Relaxed structures from a DFT study of the etch step (*O)SiF3 + SF4(g) → *OSF3 + SiF4(g) (SF4 breaking the last Si-O back bond; once the site has reacted with 2 HF) on α-cristobalite SiO2(101) with 4.9 single silanols per nm²

They can include metastable forms, forms that only their symmetry keeps from distorting, and reference structures, such as a clean host or a free molecule. Many lattices were held, and may come from another functional. Learned potentials proposed many of the starting structures, and made any amorphous part.

A slab (7 F, 17 H, 63 O, 1 S and 32 Si atoms), relaxed in r2SCAN+rVV10 with the first 40 atoms held:
120
Lattice="12.8567 0 0 -2.0524 12.6918 0 0 0 25" pbc="T T F"
H 7.08 2.814 6
H 3.353 5.987 6
H -0.375 9.16 6
H 8.755 12.333 6
H 1.73 0.184 6.474
H 10.859 3.357 6.474
H 7.132 6.53 6.474
H 3.405 9.703 6.474
O 5.86 1.102 7.332
O 2.133 4.275 7.332
O 11.262 7.448 7.332
O 7.535 10.621 7.332
Si 6.589 2.542 7.355
Si 2.862 5.715 7.355
Si -0.866 8.888 7.355
Si 8.264 12.061 7.355
Si 2.254 0.295 7.843
O 9.267 0.518 7.774
Si 11.383 3.467 7.843
O 5.539 3.691 7.774
Si 7.656 6.64 7.843
O 1.812 6.864 7.774
Si 3.929 9.813 7.843
O 10.941 10.037 7.774
O 0 2.816 7.898
O 9.129 5.989 7.898
O 5.402 9.162 7.898
O 1.675 12.335 7.898
Si 5.232 0.017 8.345
O 2.383 1.84 8.29
Si 1.505 3.19 8.345
O 11.512 5.013 8.29
Si 10.634 6.363 8.345
O 7.785 8.186 8.29
Si 6.907 9.536 8.345
O 4.058 11.358 8.29
O 7.806 2.577 8.414
O 4.078 5.75 8.414
O 0.351 8.923 8.414
O 9.481 12.096 8.414
Si 5.38 4.894 8.847
Si 10.777 11.235 8.849
Si 9.105 1.718 8.851
O 10.408 2.669 8.869
O 6.679 5.851 8.86
Si 1.651 8.064 8.852
O 2.952 9.023 8.862
O -0.779 12.194 8.862
O 1.53 3.856 9.815
O 10.661 7.062 9.8
O 6.967 10.155 9.828
O 5.248 0.618 9.854
O 5.216 4.296 10.335
O 1.467 7.474 10.343
O 10.543 10.65 10.333
O 8.909 1.123 10.363
H 5.588 12.098 10.865
O 9.055 5.585 11.211
Si 9.952 6.928 11.237
O 1.519 11.771 11.174
Si 4.491 0.415 11.278
O 0.054 2.272 11.268
Si 0.864 3.674 11.269
O 5.346 8.686 11.343
Si 6.23 10.029 11.258
O 5.265 11.341 11.378
O 3.61 1.73 11.612
O -0.131 4.905 11.586
O 9.001 8.185 11.559
Si 9.45 1.563 11.841
O 9.63 3.157 11.944
Si 5.695 4.61 11.852
Si 1.922 7.765 11.875
Si 11.019 10.906 11.859
O 7.162 3.996 12.144
O 5.794 6.199 12.104
O 2.026 9.352 12.146
O -0.412 10.205 12.108
O -1.664 12.49 12.128
O 10.864 0.87 12.16
O 3.374 7.134 12.175
Si 8.704 4.442 12.297
Si 1.116 10.678 12.317
H 4.161 12.233 12.316
Si 12.439 1.171 12.356
O 2.019 3.666 12.4
O 11.101 6.855 12.373
Si 4.921 7.528 12.409
O 7.348 10.063 12.416
O 5.54 0.231 12.507
Si -0.413 6.026 12.727
Si 3.383 2.865 12.75
O 4.631 3.885 12.826
O 0.842 7.035 12.838
Si 8.692 9.239 12.76
O 8.344 1.055 12.907
O 9.941 10.256 12.865
O 9 4.951 13.809
O 1.262 11.315 13.799
O -0.156 1.728 13.868
O 5.141 8.036 13.925
H 2.102 11.749 13.987
H 9.927 4.958 14.094
O -0.793 5.314 14.144
O 8.35 8.468 14.148
H 0.757 1.698 14.191
O 3.08 2.206 14.206
H 6.045 8.209 14.221
Si 7.68 1.051 14.354
H 8.876 7.705 14.405
F 6.461 2.036 14.481
H -0.211 4.632 14.492
H 3.834 1.922 14.731
F 8.226 11.953 14.739
F 5.142 12.306 14.743
F 8.71 1.537 15.443
F 10.382 11.867 15.376
S 11.273 0.119 15.817
F 12.318 0.775 16.941
F 8.601 11.955 16.965

A slab (7 F, 17 H, 63 O, 1 S and 32 Si atoms), relaxed in r2SCAN+rVV10 with the first 40 atoms held:
120
Lattice="12.8567 0 0 -2.0524 12.6918 0 0 0 25" pbc="T T F"
H 7.08 2.814 6
H 3.353 5.987 6
H -0.375 9.16 6
H 8.755 12.333 6
H 1.73 0.184 6.474
H 10.859 3.357 6.474
H 7.132 6.53 6.474
H 3.405 9.703 6.474
O 5.86 1.102 7.332
O 2.133 4.275 7.332
O 11.262 7.448 7.332
O 7.535 10.621 7.332
Si 6.589 2.542 7.355
Si 2.862 5.715 7.355
Si -0.866 8.888 7.355
Si 8.264 12.061 7.355
Si 2.254 0.295 7.843
O 9.267 0.518 7.774
Si 11.383 3.467 7.843
O 5.539 3.691 7.774
Si 7.656 6.64 7.843
O 1.812 6.864 7.774
Si 3.929 9.813 7.843
O 10.941 10.037 7.774
O 0 2.816 7.898
O 9.129 5.989 7.898
O 5.402 9.162 7.898
O 1.675 12.335 7.898
Si 5.232 0.017 8.345
O 2.383 1.84 8.29
Si 1.505 3.19 8.345
O 11.512 5.013 8.29
Si 10.634 6.363 8.345
O 7.785 8.186 8.29
Si 6.907 9.536 8.345
O 4.058 11.358 8.29
O 7.806 2.577 8.414
O 4.078 5.75 8.414
O 0.351 8.923 8.414
O 9.481 12.096 8.414
Si 5.381 4.895 8.842
Si 9.104 1.721 8.862
O 10.408 2.668 8.868
O 6.678 5.852 8.854
Si 1.649 8.066 8.857
O 2.953 9.022 8.857
Si 10.776 11.235 8.857
O -0.776 12.19 8.862
O 1.496 3.8 9.841
O 10.69 7.083 9.783
O 7.031 10.114 9.833
O 5.242 0.63 9.851
O 5.206 4.301 10.323
O 8.876 1.145 10.378
O 1.468 7.511 10.361
O 10.538 10.678 10.353
H 5.9 12.265 10.721
O 9.055 5.606 11.157
Si 9.945 6.948 11.196
Si 6.237 10.114 11.228
O 5.427 11.532 11.168
Si 4.568 0.508 11.317
O -0.153 2.346 11.313
Si 0.798 3.66 11.291
O 1.516 11.936 11.334
O 5.167 8.932 11.371
O 8.986 8.218 11.464
O -0.1 4.975 11.581
O 3.863 1.872 11.745
Si 5.595 4.805 11.816
Si 9.22 1.596 11.943
O 5.71 6.417 11.858
Si 1.856 7.869 11.899
Si 10.944 10.991 11.893
H 4.434 12.188 11.913
O 9.433 3.195 12.024
O 1.933 9.462 12.126
O 7.052 4.258 12.212
O -0.459 10.385 12.191
O -1.869 12.578 12.163
O 10.655 0.936 12.314
Si 8.618 4.557 12.316
O 3.307 7.288 12.275
O 5.808 0.137 12.37
Si 12.234 1.259 12.43
O 1.936 3.549 12.429
O 11.071 6.903 12.353
Si 4.859 7.684 12.383
O 7.324 10.073 12.416
Si 1.079 10.802 12.429
Si -0.44 6.08 12.718
Si 8.669 9.209 12.703
Si 3.412 3.004 12.833
O 4.431 4.261 12.788
O 8.073 1.057 12.887
O 0.773 7.135 12.853
O 9.878 10.265 12.879
F 6.027 2.292 13.617
O 8.981 5.2 13.771
Si 6.69 0.833 13.868
O 12.541 1.826 13.926
O 5.24 8.074 13.903
O 1.248 11.34 13.932
O 8.336 8.344 14.042
H 9.907 5.135 14.056
O -0.835 5.349 14.121
H 8.704 7.452 14.121
H 6.181 8.123 14.125
F 5.215 11.828 14.135
H 0.6 1.771 14.23
H 2.036 11.82 14.235
O 3.188 2.361 14.299
H -0.326 4.582 14.406
H 3.933 1.874 14.68
F 5.331 0.352 14.754
F 7.51 1.27 15.265
F 7.06 10.507 15.263
S 6.776 12.007 15.498
F 5.671 11.801 16.537
F 7.892 12.174 16.604

A slab (7 F, 17 H, 63 O, 1 S and 32 Si atoms), relaxed in r2SCAN+rVV10 with the first 40 atoms held:
120
Lattice="12.8567 0 0 -2.0524 12.6918 0 0 0 25" pbc="T T F"
H 7.08 2.814 6
H 3.353 5.987 6
H -0.375 9.16 6
H 8.755 12.333 6
H 1.73 0.184 6.474
H 10.859 3.357 6.474
H 7.132 6.53 6.474
H 3.405 9.703 6.474
O 5.86 1.102 7.332
O 2.133 4.275 7.332
O 11.262 7.448 7.332
O 7.535 10.621 7.332
Si 6.589 2.542 7.355
Si 2.862 5.715 7.355
Si -0.866 8.888 7.355
Si 8.264 12.061 7.355
Si 2.254 0.295 7.843
O 9.267 0.518 7.774
Si 11.383 3.467 7.843
O 5.539 3.691 7.774
Si 7.656 6.64 7.843
O 1.812 6.864 7.774
Si 3.929 9.813 7.843
O 10.941 10.037 7.774
O 0 2.816 7.898
O 9.129 5.989 7.898
O 5.402 9.162 7.898
O 1.675 12.335 7.898
Si 5.232 0.017 8.345
O 2.383 1.84 8.29
Si 1.505 3.19 8.345
O 11.512 5.013 8.29
Si 10.634 6.363 8.345
O 7.785 8.186 8.29
Si 6.907 9.536 8.345
O 4.058 11.358 8.29
O 7.806 2.577 8.414
O 4.078 5.75 8.414
O 0.351 8.923 8.414
O 9.481 12.096 8.414
Si 5.381 4.895 8.841
Si 9.104 1.72 8.865
O 10.407 2.669 8.868
O 6.679 5.851 8.855
Si 1.649 8.066 8.857
O 2.953 9.023 8.859
Si 10.777 11.236 8.857
O -0.775 12.19 8.863
O 5.235 0.631 9.849
O 1.506 3.811 9.836
O 10.684 7.079 9.786
O 7.032 10.105 9.838
O 5.205 4.296 10.322
O 8.877 1.141 10.38
O 1.465 7.511 10.362
O 10.54 10.686 10.356
H 5.908 12.264 10.713
O 9.057 5.599 11.165
Si 9.944 6.943 11.203
Si 6.234 10.114 11.23
O 5.427 11.533 11.155
Si 4.565 0.509 11.315
O -0.14 2.339 11.283
Si 0.802 3.661 11.281
O 1.514 11.937 11.345
O 5.158 8.936 11.377
O 8.984 8.213 11.479
O -0.104 4.97 11.576
O 3.863 1.873 11.746
Si 5.593 4.803 11.813
O 5.702 6.416 11.844
Si 1.85 7.865 11.902
Si 10.945 10.998 11.897
H 4.44 12.198 11.894
Si 9.225 1.582 11.951
O 9.42 3.183 12.032
O 1.924 9.457 12.134
O 7.047 4.259 12.216
O -0.463 10.383 12.199
O -1.855 12.584 12.173
O 10.672 0.944 12.309
Si 8.615 4.549 12.322
O 3.301 7.285 12.28
O 5.816 0.15 12.354
Si 12.249 1.27 12.418
O 1.936 3.553 12.422
O 11.071 6.897 12.358
Si 4.854 7.68 12.379
O 7.316 10.069 12.424
Si 1.075 10.8 12.437
Si -0.442 6.068 12.719
Si 8.668 9.215 12.709
Si 3.409 3.006 12.83
O 4.434 4.257 12.79
O 8.089 1.021 12.898
O 0.77 7.126 12.856
O 9.872 10.276 12.877
F 6.07 2.288 13.651
O 8.98 5.186 13.779
Si 6.697 0.809 13.867
O -0.283 1.878 13.895
O 5.245 8.052 13.902
O 1.247 11.334 13.942
H 9.907 5.117 14.059
O -0.83 5.324 14.118
H 8.724 7.476 14.144
H 6.188 8.086 14.114
O 8.343 8.362 14.059
F 5.157 11.76 14.084
H 0.631 1.809 14.199
H 2.025 11.838 14.233
O 3.186 2.362 14.295
H -0.368 4.51 14.349
F 5.316 0.341 14.733
H 3.935 1.879 14.674
F 7.517 1.156 15.281
F 6.667 10.215 15.326
S 6.529 11.723 15.609
F 5.292 11.619 16.504
F 7.517 11.702 16.847

A slab (7 F, 17 H, 63 O, 1 S and 32 Si atoms), relaxed in r2SCAN+rVV10 with the first 40 atoms held:
120
Lattice="12.8567 0 0 -2.0524 12.6918 0 0 0 25" pbc="T T F"
H 7.08 2.814 6
H 3.353 5.987 6
H -0.375 9.16 6
H 8.755 12.333 6
H 1.73 0.184 6.474
H 10.859 3.357 6.474
H 7.132 6.53 6.474
H 3.405 9.703 6.474
O 5.86 1.102 7.332
O 2.133 4.275 7.332
O 11.262 7.448 7.332
O 7.535 10.621 7.332
Si 6.589 2.542 7.355
Si 2.862 5.715 7.355
Si -0.866 8.888 7.355
Si 8.264 12.061 7.355
Si 2.254 0.295 7.843
O 9.267 0.518 7.774
Si 11.383 3.467 7.843
O 5.539 3.691 7.774
Si 7.656 6.64 7.843
O 1.812 6.864 7.774
Si 3.929 9.813 7.843
O 10.941 10.037 7.774
O 0 2.816 7.898
O 9.129 5.989 7.898
O 5.402 9.162 7.898
O 1.675 12.335 7.898
Si 5.232 0.017 8.345
O 2.383 1.84 8.29
Si 1.505 3.19 8.345
O 11.512 5.013 8.29
Si 10.634 6.363 8.345
O 7.785 8.186 8.29
Si 6.907 9.536 8.345
O 4.058 11.358 8.29
O 7.806 2.577 8.414
O 4.078 5.75 8.414
O 0.351 8.923 8.414
O 9.481 12.096 8.414
Si 5.381 4.895 8.846
Si 9.106 1.721 8.857
O 10.409 2.67 8.868
O 6.679 5.85 8.855
Si 1.65 8.066 8.856
O 2.953 9.023 8.859
Si 10.777 11.235 8.853
O -0.777 12.192 8.863
O 5.24 0.643 9.842
O 1.498 3.792 9.848
O 10.662 7.082 9.789
O 7.041 10.108 9.835
O 5.206 4.307 10.331
O 10.546 10.665 10.345
O 8.896 1.123 10.365
O 1.47 7.509 10.359
H 5.878 12.251 10.68
O 5.402 11.519 11.124
O 9.048 5.603 11.183
Si 9.935 6.947 11.215
Si 6.248 10.123 11.234
Si 4.564 0.507 11.304
O -0.146 2.356 11.345
Si 0.813 3.665 11.305
O 1.516 11.933 11.316
O 5.215 8.911 11.397
O 8.971 8.207 11.524
O -0.076 4.985 11.596
O 3.862 1.869 11.743
Si 5.617 4.781 11.829
Si 9.236 1.582 11.923
O 5.738 6.391 11.9
Si 1.88 7.87 11.891
Si 10.97 10.984 11.877
H 4.422 12.173 11.877
O 9.465 3.178 11.978
O 1.966 9.463 12.114
O -1.842 12.575 12.128
O 7.066 4.2 12.21
O 3.328 7.27 12.25
O -0.436 10.373 12.174
O 5.808 0.139 12.339
O 10.669 0.922 12.338
Si 8.631 4.52 12.317
Si 12.254 1.242 12.435
O 1.953 3.551 12.443
O 11.078 6.898 12.355
Si 4.879 7.666 12.401
O 7.346 10.134 12.415
Si 1.101 10.796 12.418
Si -0.422 6.099 12.723
Si 8.672 9.249 12.726
Si 3.424 2.989 12.843
O 4.47 4.22 12.813
O 8.095 1.062 12.876
O 0.792 7.153 12.854
O 9.911 10.272 12.873
F 6.12 2.177 13.792
O 8.995 5.11 13.791
Si 6.727 0.662 13.861
O 5.208 8.049 13.932
O 1.264 11.339 13.918
O 12.554 1.756 13.952
F 5.235 11.764 13.965
H 9.928 5.082 14.055
O -0.807 5.383 14.138
O 8.309 8.464 14.106
H 0.618 1.729 14.243
H 6.13 8.217 14.171
H 2.076 11.762 14.246
O 3.21 2.331 14.304
H 8.705 7.597 14.261
H -0.223 4.701 14.484
H 3.971 1.863 14.678
F 5.394 0.215 14.793
F 8.642 11.624 15.166
S 7.344 12.516 15.152
F 7.677 1.009 15.302
F 10.028 0.937 16.01
F 6.681 11.718 16.28

A slab (7 F, 17 H, 63 O, 1 S and 32 Si atoms), relaxed in r2SCAN+rVV10 with the first 40 atoms held:
120
Lattice="12.8567 0 0 -2.0524 12.6918 0 0 0 25" pbc="T T F"
H 7.08 2.814 6
H 3.353 5.987 6
H -0.375 9.16 6
H 8.755 12.333 6
H 1.73 0.184 6.474
H 10.859 3.357 6.474
H 7.132 6.53 6.474
H 3.405 9.703 6.474
O 5.86 1.102 7.332
O 2.133 4.275 7.332
O 11.262 7.448 7.332
O 7.535 10.621 7.332
Si 6.589 2.542 7.355
Si 2.862 5.715 7.355
Si -0.866 8.888 7.355
Si 8.264 12.061 7.355
Si 2.254 0.295 7.843
O 9.267 0.518 7.774
Si 11.383 3.467 7.843
O 5.539 3.691 7.774
Si 7.656 6.64 7.843
O 1.812 6.864 7.774
Si 3.929 9.813 7.843
O 10.941 10.037 7.774
O 0 2.816 7.898
O 9.129 5.989 7.898
O 5.402 9.162 7.898
O 1.675 12.335 7.898
Si 5.232 0.017 8.345
O 2.383 1.84 8.29
Si 1.505 3.19 8.345
O 11.512 5.013 8.29
Si 10.634 6.363 8.345
O 7.785 8.186 8.29
Si 6.907 9.536 8.345
O 4.058 11.358 8.29
O 7.806 2.577 8.414
O 4.078 5.75 8.414
O 0.351 8.923 8.414
O 9.481 12.096 8.414
Si 5.38 4.895 8.846
Si 9.104 1.72 8.864
O 10.408 2.667 8.87
O 6.679 5.85 8.855
Si 1.649 8.066 8.856
O 2.953 9.022 8.858
Si 10.777 11.235 8.853
O -0.777 12.192 8.863
O 5.233 0.653 9.834
O 1.512 3.811 9.838
O 10.668 7.081 9.788
O 7.043 10.104 9.836
O 5.199 4.313 10.333
O 10.543 10.667 10.345
O 8.887 1.131 10.382
O 1.463 7.508 10.358
H 5.889 12.231 10.672
O 5.412 11.508 11.127
O 9.086 5.578 11.185
Si 9.95 6.938 11.218
Si 6.256 10.111 11.238
Si 4.575 0.515 11.302
O -0.104 2.341 11.307
Si 0.827 3.67 11.293
O 1.554 11.921 11.335
O 5.223 8.898 11.396
O 8.98 8.192 11.526
O -0.085 4.972 11.59
O 3.852 1.865 11.74
Si 5.626 4.777 11.83
Si 9.265 1.555 11.945
O 5.755 6.384 11.918
Si 1.886 7.854 11.89
Si 10.985 10.974 11.874
H 4.446 12.196 11.862
O 9.465 3.153 12.03
O 1.98 9.444 12.126
O -0.42 10.353 12.149
O -1.802 12.564 12.135
O 7.08 4.193 12.184
O 3.336 7.246 12.226
O 5.853 0.195 12.305
O 10.719 0.917 12.314
Si 8.641 4.511 12.324
Si 12.303 1.241 12.413
O 1.966 3.575 12.435
O 11.094 6.9 12.359
Si 4.881 7.656 12.402
O 7.358 10.12 12.415
Si 1.112 10.778 12.42
Si -0.416 6.084 12.724
Si 8.686 9.238 12.728
Si 3.426 2.99 12.841
O 4.491 4.204 12.822
O 0.807 7.128 12.856
O 9.923 10.266 12.872
O 8.197 0.968 12.962
F 6.224 2.188 13.767
O 8.985 5.121 13.796
Si 6.717 0.636 13.871
O -0.235 1.793 13.912
O 5.185 8.046 13.935
O 1.247 11.312 13.926
F 5.107 11.729 13.976
H 9.916 5.093 14.068
O -0.806 5.361 14.134
O 8.335 8.45 14.108
H 0.688 1.754 14.199
H 8.714 7.573 14.246
H 6.101 8.208 14.194
O 3.2 2.324 14.295
H 2.043 11.763 14.257
H -0.239 4.657 14.463
F 5.306 0.293 14.744
H 3.937 1.805 14.655
S 9.472 0.032 15.138
F 8.869 12.109 15.095
F 9.982 1.47 15.303
F 7.613 0.94 15.353
F 7.226 12.393 16.633

A slab (7 F, 17 H, 63 O, 1 S and 32 Si atoms), relaxed in r2SCAN+rVV10 with the first 40 atoms held:
120
Lattice="12.8567 0 0 -2.0524 12.6918 0 0 0 25" pbc="T T F"
H 7.08 2.814 6
H 3.353 5.987 6
H -0.375 9.16 6
H 8.755 12.333 6
H 1.73 0.184 6.474
H 10.859 3.357 6.474
H 7.132 6.53 6.474
H 3.405 9.703 6.474
O 5.86 1.102 7.332
O 2.133 4.275 7.332
O 11.262 7.448 7.332
O 7.535 10.621 7.332
Si 6.589 2.542 7.355
Si 2.862 5.715 7.355
Si -0.866 8.888 7.355
Si 8.264 12.061 7.355
Si 2.254 0.295 7.843
O 9.267 0.518 7.774
Si 11.383 3.467 7.843
O 5.539 3.691 7.774
Si 7.656 6.64 7.843
O 1.812 6.864 7.774
Si 3.929 9.813 7.843
O 10.941 10.037 7.774
O 0 2.816 7.898
O 9.129 5.989 7.898
O 5.402 9.162 7.898
O 1.675 12.335 7.898
Si 5.232 0.017 8.345
O 2.383 1.84 8.29
Si 1.505 3.19 8.345
O 11.512 5.013 8.29
Si 10.634 6.363 8.345
O 7.785 8.186 8.29
Si 6.907 9.536 8.345
O 4.058 11.358 8.29
O 7.806 2.577 8.414
O 4.078 5.75 8.414
O 0.351 8.923 8.414
O 9.481 12.096 8.414
Si 9.108 1.722 8.843
O 10.409 2.675 8.87
Si 5.378 4.891 8.856
O 6.679 5.848 8.863
Si 1.65 8.064 8.855
O 2.954 9.02 8.864
Si 10.778 11.238 8.851
O -0.775 12.191 8.864
O 1.543 3.889 9.795
O 10.654 7.038 9.81
O 6.939 10.148 9.834
O 5.256 0.593 9.86
O 8.93 1.125 10.347
O 5.204 4.294 10.347
O 10.537 10.678 10.344
O 1.451 7.495 10.354
H 5.426 11.972 10.948
O 0.177 2.202 11.21
Si 0.892 3.654 11.245
O 9.088 5.49 11.214
Si 9.952 6.858 11.246
O 1.602 11.698 11.226
Si 4.493 0.399 11.281
O 5.426 8.544 11.33
Si 6.212 9.951 11.265
O 5.156 11.183 11.441
O 3.509 1.664 11.526
O -0.172 4.825 11.574
O 8.987 8.11 11.571
Si 9.519 1.489 11.817
Si 5.676 4.511 11.886
Si 1.911 7.708 11.896
Si 11.032 10.89 11.871
O 10.962 0.843 12.073
O 9.619 3.072 12.065
O 7.16 3.923 12.141
O 3.371 7.079 12.149
O -0.396 10.176 12.073
O 5.758 6.083 12.235
O -1.604 12.455 12.218
Si 12.52 1.165 12.347
Si 8.693 4.379 12.328
O 2.019 9.278 12.27
O 2.058 3.716 12.362
O 11.106 6.807 12.379
Si 4.915 7.45 12.426
O 7.353 10.029 12.408
Si 1.13 10.624 12.352
O 5.525 0.421 12.533
H 4.148 12.416 12.507
Si 3.328 2.767 12.704
Si -0.429 5.94 12.726
O 8.447 0.764 12.823
O 4.64 3.702 12.832
O 0.84 6.935 12.836
Si 8.694 9.188 12.75
O 9.942 10.214 12.855
O -0.123 1.837 13.812
O 8.962 4.972 13.816
O 1.254 11.313 13.823
O 5.082 8.04 13.922
H 0.791 1.824 14.144
O 2.896 2.03 14.094
H 9.885 4.965 14.114
O -0.806 5.204 14.131
O 8.351 8.438 14.15
H 3.259 1.155 14.276
H -0.384 4.359 14.327
H 5.979 8.184 14.251
S 8.238 0.44 14.429
H 8.81 7.618 14.365
H 1.977 11.021 14.388
F 7.629 12.529 14.555
F 8.551 1.937 14.799
F 5.752 1.526 15.642
F 3.537 11.65 15.69
F 8.101 0.176 16.141
Si 5.273 0.288 16.465
F 3.709 0.373 16.55
F 5.857 0.265 17.903

A slab (7 F, 17 H, 63 O, 1 S and 32 Si atoms), relaxed in r2SCAN+rVV10 with the first 40 atoms held:
120
Lattice="12.8567 0 0 -2.0524 12.6918 0 0 0 25" pbc="T T F"
H 7.08 2.814 6
H 3.353 5.987 6
H -0.375 9.16 6
H 8.755 12.333 6
H 1.73 0.184 6.474
H 10.859 3.357 6.474
H 7.132 6.53 6.474
H 3.405 9.703 6.474
O 5.86 1.102 7.332
O 2.133 4.275 7.332
O 11.262 7.448 7.332
O 7.535 10.621 7.332
Si 6.589 2.542 7.355
Si 2.862 5.715 7.355
Si -0.866 8.888 7.355
Si 8.264 12.061 7.355
Si 2.254 0.295 7.843
O 9.267 0.518 7.774
Si 11.383 3.467 7.843
O 5.539 3.691 7.774
Si 7.656 6.64 7.843
O 1.812 6.864 7.774
Si 3.929 9.813 7.843
O 10.941 10.037 7.774
O 0 2.816 7.898
O 9.129 5.989 7.898
O 5.402 9.162 7.898
O 1.675 12.335 7.898
Si 5.232 0.017 8.345
O 2.383 1.84 8.29
Si 1.505 3.19 8.345
O 11.512 5.013 8.29
Si 10.634 6.363 8.345
O 7.785 8.186 8.29
Si 6.907 9.536 8.345
O 4.058 11.358 8.29
O 7.806 2.577 8.414
O 4.078 5.75 8.414
O 0.351 8.923 8.414
O 9.481 12.096 8.414
Si 9.106 1.719 8.849
O 10.408 2.671 8.868
Si 5.378 4.891 8.851
O 6.677 5.85 8.862
Si 1.652 8.066 8.857
O 2.955 9.021 8.864
Si 10.776 11.237 8.851
O -0.775 12.189 8.864
O 5.265 0.611 9.848
O 1.54 3.876 9.804
O 10.668 7.053 9.802
O 6.936 10.155 9.832
O 5.202 4.282 10.335
O 10.523 10.677 10.342
O 8.924 1.125 10.36
O 1.472 7.507 10.363
H 5.462 12.046 10.963
O 0.119 2.232 11.227
O 9.055 5.558 11.201
Si 9.953 6.902 11.233
O 1.595 11.752 11.229
Si 4.507 0.438 11.272
Si 0.879 3.662 11.254
Si 6.22 10.002 11.271
O 5.393 8.618 11.359
O 3.546 1.721 11.506
O 9.003 8.166 11.542
O 5.196 11.256 11.455
O -0.156 4.864 11.569
Si 9.49 1.544 11.829
Si 5.677 4.537 11.864
Si 1.907 7.751 11.909
Si 11.028 10.907 11.863
O 9.639 3.139 11.976
O -0.394 10.201 12.045
O 10.915 0.866 12.129
O 7.162 3.954 12.125
O 5.763 6.122 12.155
O 3.367 7.129 12.204
O -1.635 12.478 12.191
Si 8.696 4.42 12.294
O 2.01 9.323 12.269
Si 12.483 1.181 12.361
O 2.037 3.703 12.383
O 11.097 6.83 12.375
Si 4.925 7.475 12.416
O 7.364 10.06 12.41
Si 1.123 10.676 12.353
O 5.56 0.448 12.504
H 4.094 12.364 12.51
Si 3.343 2.795 12.706
Si -0.429 5.974 12.721
Si 8.702 9.217 12.743
O 4.63 3.77 12.828
O 0.829 6.98 12.842
O 8.421 0.971 12.901
O 9.956 10.231 12.87
O -0.119 1.831 13.829
O 8.977 4.964 13.798
O 1.273 11.402 13.792
O 5.183 7.994 13.936
H 0.797 1.792 14.15
O 2.974 2.021 14.091
H 9.904 4.97 14.085
O -0.813 5.234 14.123
O 8.342 8.432 14.121
H 3.411 1.172 14.247
H 6.108 8.117 14.204
H -0.364 4.408 14.339
Si 7.897 1.009 14.404
H 8.846 7.646 14.358
H 1.576 10.854 14.537
F 6.916 2.195 14.675
F 5.101 12.351 14.724
F 9.094 1.137 15.409
F 2.406 9.807 15.661
S 4.162 9.824 15.756
F 5.781 9.792 16.06
F 4.021 8.481 16.515
F 3.991 10.818 16.943

A slab (7 F, 17 H, 63 O, 1 S and 32 Si atoms), relaxed in r2SCAN+rVV10 with the first 40 atoms held:
120
Lattice="12.8567 0 0 -2.0524 12.6918 0 0 0 25" pbc="T T F"
H 7.08 2.814 6
H 3.353 5.987 6
H -0.375 9.16 6
H 8.755 12.333 6
H 1.73 0.184 6.474
H 10.859 3.357 6.474
H 7.132 6.53 6.474
H 3.405 9.703 6.474
O 5.86 1.102 7.332
O 2.133 4.275 7.332
O 11.262 7.448 7.332
O 7.535 10.621 7.332
Si 6.589 2.542 7.355
Si 2.862 5.715 7.355
Si -0.866 8.888 7.355
Si 8.264 12.061 7.355
Si 2.254 0.295 7.843
O 9.267 0.518 7.774
Si 11.383 3.467 7.843
O 5.539 3.691 7.774
Si 7.656 6.64 7.843
O 1.812 6.864 7.774
Si 3.929 9.813 7.843
O 10.941 10.037 7.774
O 0 2.816 7.898
O 9.129 5.989 7.898
O 5.402 9.162 7.898
O 1.675 12.335 7.898
Si 5.232 0.017 8.345
O 2.383 1.84 8.29
Si 1.505 3.19 8.345
O 11.512 5.013 8.29
Si 10.634 6.363 8.345
O 7.785 8.186 8.29
Si 6.907 9.536 8.345
O 4.058 11.358 8.29
O 7.806 2.577 8.414
O 4.078 5.75 8.414
O 0.351 8.923 8.414
O 9.481 12.096 8.414
Si 10.776 11.235 8.844
Si 9.107 1.719 8.852
O 10.409 2.673 8.87
Si 5.378 4.892 8.854
O 6.679 5.849 8.862
Si 1.651 8.066 8.857
O 2.955 9.021 8.863
O -0.777 12.19 8.866
O 1.535 3.887 9.801
O 10.649 7.044 9.808
O 6.933 10.16 9.828
O 5.278 0.607 9.851
O 5.204 4.291 10.342
O 10.519 10.637 10.318
O 8.942 1.126 10.366
O 1.46 7.51 10.361
H 5.36 11.99 10.953
O 0.153 2.233 11.237
O 9.1 5.485 11.213
Si 9.945 6.864 11.243
O 1.642 11.718 11.225
Si 4.504 0.433 11.266
Si 0.888 3.676 11.257
O 5.429 8.556 11.327
Si 6.199 9.971 11.256
O 5.137 11.189 11.446
O 3.51 1.704 11.459
O -0.155 4.861 11.594
O 8.967 8.105 11.573
Si 9.517 1.479 11.846
Si 11.033 10.86 11.833
Si 5.679 4.522 11.877
Si 1.92 7.752 11.901
O -0.392 10.15 12.022
O 10.971 0.844 12.124
O 9.614 3.065 12.079
O 7.161 3.933 12.134
O -1.596 12.434 12.126
O 5.756 6.095 12.215
O 3.373 7.111 12.164
Si 12.541 1.14 12.331
Si 8.696 4.379 12.329
O 2.02 9.321 12.269
Si 1.116 10.66 12.34
O 2.05 3.708 12.384
O 11.101 6.829 12.375
Si 4.924 7.466 12.428
O 7.35 10.051 12.393
O 5.511 0.521 12.53
Si 3.342 2.768 12.674
Si -0.421 5.991 12.732
Si 8.682 9.2 12.739
H 4.015 12.439 12.694
O 4.64 3.717 12.822
O 0.844 6.985 12.842
O 9.942 10.214 12.838
O 8.519 0.777 12.914
O -0.004 1.697 13.835
O 8.958 4.98 13.815
O 1.208 11.422 13.77
O 5.118 8.037 13.925
H 0.947 1.81 14.033
O 2.945 1.972 14.046
H 9.875 4.96 14.13
H 3.397 1.129 14.193
O -0.806 5.288 14.152
H 6.018 8.208 14.231
O 8.347 8.465 14.151
Si 8.485 0.082 14.348
H 8.785 7.631 14.35
H 0.518 11.216 14.418
F 5.205 11.803 14.431
H -0.224 4.611 14.509
F 7.733 11.936 14.634
F -1.138 11.158 15.179
F 8.35 1.151 15.483
S 10.497 12.281 15.73
F 0.881 0.435 16.287
F 11.519 0.65 16.443
F 10.277 11.307 16.925
